Relaxed surfaces of WMoN2P2 (Pmc21)

Miller indices refer to the conventional cell with roughly a = 3.1 Å, b = 5.4 Å, c = 8.8 Å. A slab's termination, or an adsorbate's site, needn't be the most stable one. Unless it was free, the lattice is the bulk crystal's, which may come from another functional.

A (001) slab (4 Mo, 8 N, 8 P and 4 W atoms), relaxed in r2SCAN with the first 12 atoms held:
24
Lattice="3.1127 0 0 0 5.3921 0 0 0 30.6596" pbc="T T F"
N 0 0.025 11.764
N 1.556 2.67 11.769
W 0 1.795 12.966
Mo 1.556 4.494 12.963
P 1.556 2.707 14.502
P 0 5.381 14.502
N 1.556 2.722 16.163
N 0 5.367 16.158
Mo 1.556 0.898 17.357
W 0 3.597 17.36
P 0 0.011 18.895
P 1.556 2.685 18.896
N 1.556 2.671 7.616
N 0 5.272 7.631
Mo 1.556 0.908 8.485
W 0 3.559 8.521
P 0 0.007 10.094
P 1.556 2.678 10.119
N 0 0.009 20.544
N 1.556 2.694 20.56
W 0 1.743 21.73
Mo 1.556 4.538 21.792
P 1.556 2.668 23.332
P 0 0.035 23.466

A (010) slab (4 Mo, 8 N, 8 P and 4 W atoms), relaxed in r2SCAN:
24
Lattice="3.1127 0 0 0 8.7876 0 0 0 25.5463" pbc="T T F"
N 1.556 3.049 7.57
P 1.556 8.759 7.677
W 0 2.233 8.229
Mo 1.556 6.886 9.251
P 0 5.159 9.857
N 0 3.454 9.958
P 0 0.786 10.137
N 0 7.93 10.247
Mo 1.556 2.305 11.001
W 0 6.619 11.847
N 1.556 7.825 12.719
P 1.556 0.7 12.779
N 1.556 3.431 12.827
P 1.556 5.093 12.767
W 0 2.225 13.699
Mo 1.556 6.699 14.545
N 0 3.536 15.299
P 0 5.179 15.409
N 0 7.847 15.588
P 0 0.765 15.69
Mo 1.556 2.492 16.296
W 0 6.626 17.317
P 1.556 4.365 17.869
N 1.556 7.443 17.976

A (011) slab (6 Mo, 12 N, 12 P and 6 W atoms), relaxed in r2SCAN with the first 12 atoms held:
36
Lattice="3.1127 0 0 0 10.31 0 0 0 27.1162" pbc="T T F"
P 1.556 1.051 12.015
P 0 6.207 12.015
Mo 1.556 7.982 11.966
Mo 1.556 3.298 12.734
N 0 4.803 12.893
N 1.556 9.953 12.896
P 0 2.45 14.294
P 1.556 7.605 14.294
W 0 9.391 14.268
W 0 4.704 15.031
N 0 1.031 15.148
N 1.556 6.181 15.15
P 1.556 8.56 7.259
P 0 3.493 7.422
Mo 1.556 5.159 7.505
Mo 1.556 0.498 8.226
N 0 1.988 8.195
N 1.556 7.225 8.287
P 1.556 4.775 9.707
W 0 6.603 9.669
P 0 9.916 9.704
W 0 1.879 10.411
N 1.556 3.348 10.569
N 0 8.521 10.576
Mo 1.556 0.47 16.585
P 1.556 3.882 16.595
P 0 9.032 16.602
N 1.556 2.434 17.406
Mo 1.556 6.075 17.374
N 0 7.588 17.442
W 0 1.99 18.767
P 1.556 0.174 19.048
P 0 5.222 19.095
W 0 7.544 19.399
N 0 3.661 19.566
N 1.556 8.87 19.59

A (012) slab (8 Mo, 16 N, 16 P and 8 W atoms), relaxed in r2SCAN with the first 18 atoms held:
48
Lattice="3.1127 0 0 0 13.9111 0 0 0 27.2946" pbc="T T F"
W 0 8.362 11.346
P 0 5.991 11.395
P 0 12.964 11.409
W 0 2.803 12.483
N 0 4.934 12.67
N 0 11.929 12.702
Mo 1.556 10.456 13.048
P 1.556 1.126 13.098
P 1.556 8.099 13.112
Mo 1.556 4.892 14.182
N 1.556 0.065 14.377
N 1.556 7.061 14.409
P 0 3.233 14.815
P 0 10.171 14.801
W 0 12.542 14.752
W 0 6.983 15.89
N 0 2.198 16.108
N 0 9.114 16.076
Mo 1.556 10.465 7.488
N 1.556 5.338 7.612
P 0 1.808 7.806
N 1.556 12.523 7.811
W 0 4.242 8.032
P 0 8.868 8.017
W 0 12.569 9.019
N 0 0.801 9.214
N 0 7.731 9.233
Mo 1.556 6.264 9.622
P 1.556 10.831 9.724
P 1.556 3.891 9.767
Mo 1.556 0.725 10.77
N 1.556 2.876 11.049
N 1.556 9.784 10.986
Mo 1.556 0.733 16.482
P 1.556 5.303 16.472
P 1.556 12.304 16.467
Mo 1.556 9.034 17.642
N 1.556 4.185 17.709
N 1.556 11.194 17.683
W 0 2.771 18.216
P 0 0.414 18.299
P 0 7.381 18.288
W 0 11.236 19.065
N 0 6.092 19.349
N 0 13.051 19.339
Mo 1.556 4.833 19.582
P 1.556 2.569 20.127
P 1.556 9.694 20.183

A (010) slab (16 Mo, 32 N, 32 P and 16 W atoms), relaxed in r2SCAN:
96
Lattice="10.7693 0 0 3.5718 10.1597 0 0 0 25.5463" pbc="T T F"
P 2.934 8.031 6.844
N 11.606 2.797 7.419
N 8.073 7.767 7.412
N 2.79 0.297 7.589
P 4.84 7.288 7.666
P 13.646 10.073 7.678
N 10.65 5.851 7.759
P 8.097 4.036 7.888
W 1.441 1.333 8.367
W 10.58 4.077 8.367
W 8.946 6.377 8.36
W 6.892 8.831 8.352
Mo 8.135 0.101 9.315
Mo 6.365 2.817 9.28
Mo 4.377 5.399 9.313
Mo 13.515 7.897 9.299
P 5.818 0.532 9.913
P 4.02 3.069 9.917
N 2.633 2.072 10.021
P 11.205 8.135 10.047
N 7.986 9.72 10.003
N 11.626 4.617 10.109
P 2.21 5.628 10.056
N 9.81 7.187 10.092
P 9.441 3.072 10.21
P 7.625 5.623 10.191
P 0.415 0.533 10.342
N 8.101 2.092 10.257
N 6.251 4.693 10.254
P 5.784 8.144 10.319
N 4.431 7.218 10.426
N 13.439 9.715 10.43
Mo 2.574 0.148 11.103
Mo 11.57 2.667 11.143
Mo 9.753 5.214 11.129
Mo 7.935 7.781 11.09
W 7.029 1.381 11.905
W 5.215 3.928 11.905
W 3.398 6.465 12.02
W 12.391 8.982 12.018
P 4.879 1.774 12.832
N 7.102 3.343 12.786
N 5.298 5.87 12.813
P 6.641 6.834 12.847
N 3.513 0.818 12.917
N 8.898 0.818 12.853
P 10.263 1.774 12.938
P 3.077 4.288 12.89
P 8.462 4.288 12.88
P 12.026 6.834 12.922
N 3.501 8.431 12.88
N 8.885 8.431 12.889
P 4.85 9.405 12.911
P 10.235 9.405 12.859
N 1.717 3.343 12.983
N 10.683 5.87 12.957
W 8.783 6.465 13.75
W 7.006 8.982 13.752
W 1.645 1.381 13.865
W 10.6 3.928 13.865
Mo 6.185 2.667 14.627
Mo 4.369 5.214 14.641
Mo 7.959 0.148 14.667
Mo 13.32 7.781 14.68
N 9.816 7.218 15.343
N 8.055 9.715 15.34
P 5.8 0.533 15.428
N 2.717 2.092 15.513
N 11.635 4.693 15.516
P 11.168 8.144 15.451
P 4.057 3.072 15.56
P 2.24 5.623 15.579
N 8.018 2.072 15.749
N 6.242 4.617 15.661
P 7.595 5.628 15.714
N 4.425 7.187 15.677
P 5.82 8.135 15.723
N 13.371 9.72 15.767
P 0.434 0.532 15.857
P 9.404 3.069 15.853
Mo 2.751 0.101 16.455
Mo 11.75 2.817 16.49
Mo 9.762 5.399 16.457
Mo 8.13 7.897 16.47
W 6.826 1.333 17.402
W 5.195 4.077 17.403
W 3.561 6.377 17.409
W 12.276 8.831 17.417
P 2.712 4.036 17.882
N 5.265 5.851 18.011
P 10.224 7.288 18.104
P 8.261 10.073 18.092
N 8.175 0.297 18.181
N 6.221 2.797 18.351
N 13.457 7.767 18.358
P 8.319 8.031 18.926
